Relaxed crystal structures

Zr2Bi (I4/mmm), relaxed in PBEsol:
{"group": "I4/mmm", "cell": {"a": 4.151, "c": 16.083}, "sites": [["Zr", "4e", 0, 0, 0.1759], ["Zr", "4c", 0, 0.5, 0], ["Bi", "4e", 0, 0, 0.3608]]}
